Relaxed crystal structures

NaMo3S6 (P6322), relaxed in r2SCAN+rVV10:
{"group": "P6_322", "cell": {"a": 5.554, "c": 14.697}, "sites": [["Na", "2c", "1/3", "2/3", 0.25], ["Mo", "2a", 0, 0, 0], ["Mo", "4f", "1/3", "2/3", 1], ["S", "12i", 0.3336, 0.0024, 0.3945]]}

NaMo3S6 (P6322), relaxed in r2SCAN:
{"group": "P6_322", "cell": {"a": 5.577, "c": 14.967}, "sites": [["Na", "2c", "1/3", "2/3", 0.25], ["Mo", "2a", 0, 0, 0], ["Mo", "4f", "1/3", "2/3", 0.9998], ["S", "12i", 0.3335, 0.0012, 0.3966]]}

Li2Mo2N3S (P3m1), relaxed in r2SCAN+rVV10:
{"group": "P3m1", "cell": {"a": 2.958, "c": 11.289}, "sites": [["Mo", "1c", "2/3", "1/3", 0], ["N", "1b", "1/3", "2/3", 0.1047], ["Li", "1a", 0, 0, 0.2227], ["N", "1c", "2/3", "1/3", 0.3502], ["Mo", "1b", "1/3", "2/3", 0.4515], ["S", "1c", "2/3", "1/3", 0.5988], ["Li", "1a", 0, 0, 0.7947], ["N", "1b", "1/3", "2/3", 0.8887]]}

LiMo3NS5 (Cm), relaxed in r2SCAN+rVV10:
{"group": "Cm", "cell": {"a": 5.424, "b": 9.386, "c": 6.568, "beta": 103.99}, "sites": [["Mo", "2a", 0.3135, 0, 0], ["Mo", "4b", 0.836, 0.1589, -0.0018], ["N", "2a", 0.044, 0, 0.1681], ["S", "2a", 0.9188, 0, 0.7359], ["S", "4b", 0.069, 0.3323, 0.2485], ["S", "4b", 0.9253, 0.3331, 0.7593], ["Li", "2a", 0.217, 0, 0.4603]]}

LiMo3N2S4 (Cm), relaxed in r2SCAN+rVV10:
{"group": "Cm", "cell": {"a": 5.373, "b": 9.316, "c": 6.243, "beta": 106.02}, "sites": [["Mo", "2a", 0.306, 0, 0], ["Mo", "4b", 0.8477, 0.153, -0.0025], ["N", "2a", 0.0642, 0, 0.1979], ["N", "2a", 0.937, 0, 0.7982], ["S", "4b", 0.0826, 0.3339, 0.2544], ["S", "4b", 0.9184, 0.3332, 0.7417], ["Li", "2a", 0.0103, 0, 0.5007]]}

LiMo2NS3 (Pm), relaxed in r2SCAN+rVV10:
{"group": "Pm", "cell": {"a": 5.39, "b": 3.082, "c": 6.45, "beta": 104.06}, "sites": [["Mo", "1a", 0.684, 0, 0], ["Mo", "1b", 0.1604, 0.5, -0.0029], ["N", "1a", 0.0553, 0, 0.1821], ["S", "1a", 0.9312, 0, 0.7356], ["S", "1b", 0.578, 0.5, 0.2554], ["S", "1b", 0.4319, 0.5, 0.7546], ["Li", "1b", 0.0805, 0.5, 0.4013]]}

Li2Mo3N2S4 (Cm), relaxed in r2SCAN+rVV10:
{"group": "Cm", "cell": {"a": 16.212, "b": 3.063, "c": 9.177, "beta": 139.47}, "sites": [["Mo", "2a", 0.5498, 0, 0], ["Mo", "2a", 0.2204, 0, -0.0044], ["Mo", "2a", 0.9002, 0, -0.0001], ["N", "2a", 0.0924, 0, 0.2107], ["N", "2a", 0.9102, 0, 0.7901], ["S", "2a", 0.7743, 0, 0.2577], ["S", "2a", 0.5496, 0, 0.7366], ["S", "2a", 0.4473, 0, 0.2581], ["S", "2a", 0.2258, 0, 0.7374], ["Li", "2a", 0.6543, 0, 0.4314], ["Li", "2a", 0.333, 0, 0.5543]]}

Li2Mo3N2S4 (Cm), relaxed in r2SCAN+rVV10:
{"group": "Cm", "cell": {"a": 16.121, "b": 3.05, "c": 7.411, "beta": 122.17}, "sites": [["Mo", "2a", 0.5498, 0, 0], ["Mo", "2a", 0.2235, 0, 0.004], ["Mo", "2a", 0.8996, 0, 0.0006], ["N", "2a", 0.0486, 0, 0.196], ["N", "2a", 0.9525, 0, 0.804], ["S", "2a", 0.7252, 0, 0.255], ["S", "2a", 0.6035, 0, 0.7537], ["S", "2a", 0.3996, 0, 0.2515], ["S", "2a", 0.2754, 0, 0.7492], ["Li", "2a", 0.6058, 0, 0.416], ["Li", "2a", 0.3886, 0, 0.5841]]}

LiMoNS (Cm), relaxed in r2SCAN+rVV10:
{"group": "Cm", "cell": {"a": 11.807, "b": 3.024, "c": 5.346, "beta": 99.75}, "sites": [["Mo", "2a", 0.5, 0, 0.151], ["Mo", "2a", -0.0019, 0, 0.6972], ["N", "2a", 0.1078, 0, 0.0396], ["N", "2a", 0.8907, 0, 0.9656], ["S", "2a", 0.6315, 0, 0.5566], ["S", "2a", 0.3664, 0, 0.4475], ["Li", "2a", 0.7289, 0, 0.1681], ["Li", "2a", 0.2759, 0, 0.8227]]}

Li2Mo3N2S4 (Cm), relaxed in r2SCAN:
{"group": "Cm", "cell": {"a": 16.165, "b": 3.06, "c": 7.452, "beta": 121.32}, "sites": [["Mo", "2a", 0.5498, 0, 0], ["Mo", "2a", 0.2233, 0, 0.0034], ["Mo", "2a", 0.9, 0, 0.0014], ["N", "2a", 0.0471, 0, 0.1934], ["N", "2a", 0.9541, 0, 0.8071], ["S", "2a", 0.7228, 0, 0.25], ["S", "2a", 0.6056, 0, 0.7569], ["S", "2a", 0.3974, 0, 0.2483], ["S", "2a", 0.2783, 0, 0.7542], ["Li", "2a", 0.5999, 0, 0.4092], ["Li", "2a", 0.3929, 0, 0.5908]]}
